Relaxed crystal structures

Sb8Te3 (R-3m), relaxed in r2SCAN+rVV10:
{"group": "R-3m", "cell": {"a": 4.313, "c": 64.72}, "sites": [["Sb", "6c", 0, 0, 0.0958], ["Sb", "6c", 0, 0, 0.1784], ["Sb", "6c", 0, 0, 0.3636], ["Sb", "6c", 0, 0, 0.4526], ["Te", "3a", 0, 0, 0], ["Te", "6c", 0, 0, 0.277]]}

SbTe (P-3m1), relaxed in r2SCAN+rVV10:
{"group": "P-3m1", "cell": {"a": 4.296, "c": 24.32}, "sites": [["Sb", "2c", 0, 0, 0.1301], ["Sb", "2d", "1/3", "2/3", 0.2919], ["Sb", "2d", "1/3", "2/3", 0.5315], ["Te", "2c", 0, 0, 0.3619], ["Te", "2d", "1/3", "2/3", 0.0607], ["Te", "2d", "1/3", "2/3", 0.7888]]}
